Relaxed structures: Fm-3m HfN(100) on I4/mmm In(110)

9 cells of HfN(100) on 8 of In(110), with [01-1] along [1-10]; the film is strained by −1.4% and −2.3% in the plane and +0.8% along its normal. The learned potential PET-MAD placed the film on the substrate, for up to three pairs of terminations. DFT then relaxed up to 6 Å on each side of the interface, with the rest of the substrate held and the rest of the film rigid, and the same atoms of each slab alone.

The interface (54 Hf, 40 In and 54 N atoms), relaxed in r2SCAN+rVV10:
148
Lattice="6.583 6.6448 0 -6.7072 6.6448 0 0 0 38.4" pbc="T T F"
In -3.352 3.321 7.376
In -0.03 3.321 7.376
In -6.706 6.643 7.376
In -3.383 6.644 7.376
In -0.061 6.644 7.376
In 3.262 6.644 7.376
In -3.414 9.966 7.376
In -0.092 9.966 7.376
In -1.707 4.978 9.711
In 1.616 4.978 9.711
In -5.06 8.301 9.711
In -1.738 8.301 9.711
In 1.585 8.301 9.711
In 4.907 8.301 9.711
In -1.769 11.623 9.711
In 1.554 11.623 9.711
In 0 0 12.046
In -3.354 3.322 12.046
In -0.031 3.322 12.046
In 3.292 3.322 12.046
In -3.385 6.645 12.046
In -0.062 6.645 12.046
In 3.261 6.645 12.046
In -0.093 9.967 12.046
In -1.679 1.674 14.367
In -5.016 5.014 14.359
In -1.736 5.016 14.359
In 1.606 4.99 14.368
In 4.935 4.994 14.366
In -5.045 8.294 14.359
In -1.762 8.299 14.359
In 1.579 8.319 14.366
In 3.256 6.659 16.518
In -0.041 3.329 16.576
In -3.365 3.362 16.599
In -6.685 6.651 16.599
In -0.092 6.657 16.592
In -3.42 9.956 16.592
In -0.099 9.977 16.579
In -3.383 6.665 16.837
Hf 1.077 4.464 19.341
Hf -1.094 2.272 19.367
Hf -3.343 4.472 19.438
Hf -5.581 6.689 19.439
Hf -1.143 6.69 19.445
Hf -3.383 8.91 19.445
Hf 1.037 8.918 19.354
Hf -1.176 11.11 19.352
Hf 3.282 6.689 19.527
N 1.119 2.252 19.602
N -1.135 4.485 19.601
N 3.304 4.494 19.625
N 1.087 6.691 19.625
N 5.478 6.692 19.626
N -1.177 8.896 19.602
N 3.264 8.885 19.626
N 1.035 11.129 19.6
N -3.361 6.692 19.665
N -1.107 2.259 21.678
N -3.341 4.476 21.708
N 1.09 4.477 21.674
N -5.577 6.691 21.708
N -1.148 6.691 21.71
N 3.283 6.691 21.738
N -3.382 8.905 21.71
N 1.048 8.904 21.676
N -1.19 11.121 21.675
Hf 1.105 2.266 21.825
Hf -1.121 4.471 21.825
Hf 3.303 4.471 21.831
Hf -3.363 6.69 21.835
Hf 1.064 6.689 21.832
Hf 5.503 6.689 21.832
Hf -1.162 8.911 21.824
Hf 3.262 8.911 21.832
Hf 1.022 11.116 21.825
Hf -1.105 2.261 24.041
Hf -3.341 4.474 24.04
Hf 1.089 4.475 24.043
Hf -5.578 6.69 24.04
Hf -1.145 6.69 24.04
Hf 3.283 6.69 24.032
Hf -3.382 8.907 24.04
Hf 1.048 8.905 24.042
Hf -1.188 11.12 24.042
N 1.108 2.262 24.122
N -1.124 4.474 24.122
N 3.304 4.474 24.129
N -3.362 6.69 24.131
N 1.067 6.69 24.129
N 5.5 6.69 24.13
N -1.166 8.907 24.122
N 3.263 8.906 24.13
N 1.025 11.119 24.121
N -1.105 2.26 26.34
Hf 1.11 2.26 26.34
N -3.341 4.475 26.34
Hf -1.126 4.475 26.34
N 1.089 4.475 26.34
Hf 3.304 4.475 26.34
N -5.577 6.69 26.34
Hf -3.362 6.69 26.34
N -1.147 6.69 26.34
Hf 1.069 6.69 26.34
N 3.284 6.69 26.34
Hf 5.499 6.69 26.34
N -3.382 8.905 26.34
Hf -1.167 8.905 26.34
N 1.048 8.905 26.34
Hf 3.263 8.905 26.34
N -1.188 11.12 26.34
Hf 1.027 11.12 26.34
Hf -1.105 2.26 28.606
N 1.111 2.26 28.617
Hf -3.341 4.474 28.606
N -1.125 4.474 28.617
Hf 1.089 4.474 28.606
N 3.305 4.474 28.617
Hf -5.576 6.689 28.606
N -3.361 6.689 28.617
Hf -1.146 6.689 28.606
N 1.07 6.689 28.617
Hf 3.284 6.689 28.606
N 5.5 6.689 28.617
Hf -3.382 8.904 28.606
N -1.166 8.904 28.617
Hf 1.048 8.904 28.606
N 3.264 8.904 28.617
Hf -1.188 11.119 28.606
N 1.028 11.119 28.617
Hf 1.113 2.261 30.776
Hf -1.123 4.476 30.776
Hf 3.307 4.476 30.776
Hf -3.359 6.691 30.776
Hf 1.071 6.691 30.776
Hf 5.501 6.691 30.776
Hf -1.164 8.905 30.776
Hf 3.266 8.905 30.776
Hf 1.03 11.12 30.776
N -1.103 2.26 30.998
N -3.338 4.475 30.998
N 1.092 4.475 30.998
N -5.574 6.69 30.998
N -1.144 6.69 30.998
N 3.286 6.69 30.998
N -3.38 8.905 30.998
N 1.051 8.905 30.998
N -1.185 11.12 30.998

The strained slab of Fm-3m HfN(100) alone (54 Hf and 54 N atoms), relaxed in r2SCAN+rVV10:
108
Lattice="6.583 6.6448 0 -6.7072 6.6448 0 0 0 25.6" pbc="T T F"
N 1.11 2.263 7.062
N -1.126 4.478 7.063
N 3.304 4.478 7.063
N -3.362 6.693 7.063
N 1.069 6.693 7.063
N 5.498 6.693 7.063
N -1.167 8.908 7.062
N 3.263 8.908 7.063
N 1.027 11.123 7.063
Hf -1.105 2.263 7.266
Hf -3.341 4.478 7.266
Hf 1.089 4.478 7.266
Hf -5.577 6.693 7.266
Hf -1.147 6.693 7.266
Hf 3.283 6.693 7.266
Hf -3.382 8.908 7.266
Hf 1.047 8.908 7.266
Hf -1.188 11.123 7.266
N -1.105 2.263 9.367
N -3.341 4.479 9.367
N 1.089 4.479 9.367
N -5.576 6.693 9.367
N -1.147 6.693 9.367
N 3.283 6.693 9.367
N -3.382 8.908 9.367
N 1.048 8.908 9.367
N -1.188 11.123 9.367
Hf 1.11 2.263 9.468
Hf -1.126 4.478 9.468
Hf 3.304 4.478 9.468
Hf -3.362 6.694 9.468
Hf 1.068 6.694 9.468
Hf 5.499 6.694 9.468
Hf -1.167 8.908 9.468
Hf 3.263 8.908 9.468
Hf 1.027 11.123 9.468
Hf -1.105 2.264 11.603
Hf -3.341 4.478 11.604
Hf 1.089 4.478 11.604
Hf -5.576 6.694 11.604
Hf -1.146 6.694 11.604
Hf 3.284 6.693 11.604
Hf -3.382 8.908 11.604
Hf 1.048 8.908 11.604
Hf -1.188 11.123 11.604
N 1.11 2.264 11.738
N -1.126 4.479 11.738
N 3.304 4.479 11.738
N -3.361 6.693 11.738
N 1.069 6.693 11.738
N 5.499 6.693 11.738
N -1.167 8.908 11.738
N 3.263 8.908 11.738
N 1.027 11.123 11.738
N -1.105 2.264 13.931
Hf 1.11 2.264 13.931
N -3.341 4.479 13.931
Hf -1.126 4.479 13.931
N 1.09 4.479 13.931
Hf 3.305 4.479 13.931
N -5.576 6.693 13.931
Hf -3.361 6.693 13.931
N -1.146 6.693 13.931
Hf 1.069 6.693 13.931
N 3.284 6.693 13.931
Hf 5.499 6.693 13.931
N -3.382 8.908 13.931
Hf -1.167 8.908 13.931
N 1.048 8.908 13.931
Hf 3.263 8.908 13.931
N -1.188 11.123 13.931
Hf 1.027 11.123 13.931
Hf -1.105 2.263 16.197
N 1.111 2.263 16.208
Hf -3.34 4.478 16.197
N -1.124 4.478 16.208
Hf 1.09 4.478 16.197
N 3.306 4.478 16.208
Hf -5.576 6.693 16.197
N -3.36 6.693 16.208
Hf -1.146 6.693 16.197
N 1.07 6.693 16.208
Hf 3.284 6.693 16.197
N 5.5 6.693 16.208
Hf -3.382 8.908 16.197
N -1.166 8.908 16.208
Hf 1.048 8.908 16.197
N 3.264 8.908 16.208
Hf -1.187 11.123 16.197
N 1.029 11.123 16.208
Hf 1.113 2.264 18.367
Hf -1.123 4.479 18.367
Hf 3.307 4.479 18.367
Hf -3.358 6.694 18.367
Hf 1.072 6.694 18.367
Hf 5.502 6.694 18.367
Hf -1.164 8.909 18.367
Hf 3.266 8.909 18.367
Hf 1.03 11.124 18.367
N -1.102 2.264 18.589
N -3.338 4.479 18.589
N 1.092 4.479 18.589
N -5.574 6.693 18.589
N -1.144 6.693 18.589
N 3.287 6.693 18.589
N -3.379 8.908 18.589
N 1.051 8.908 18.589
N -1.185 11.123 18.589
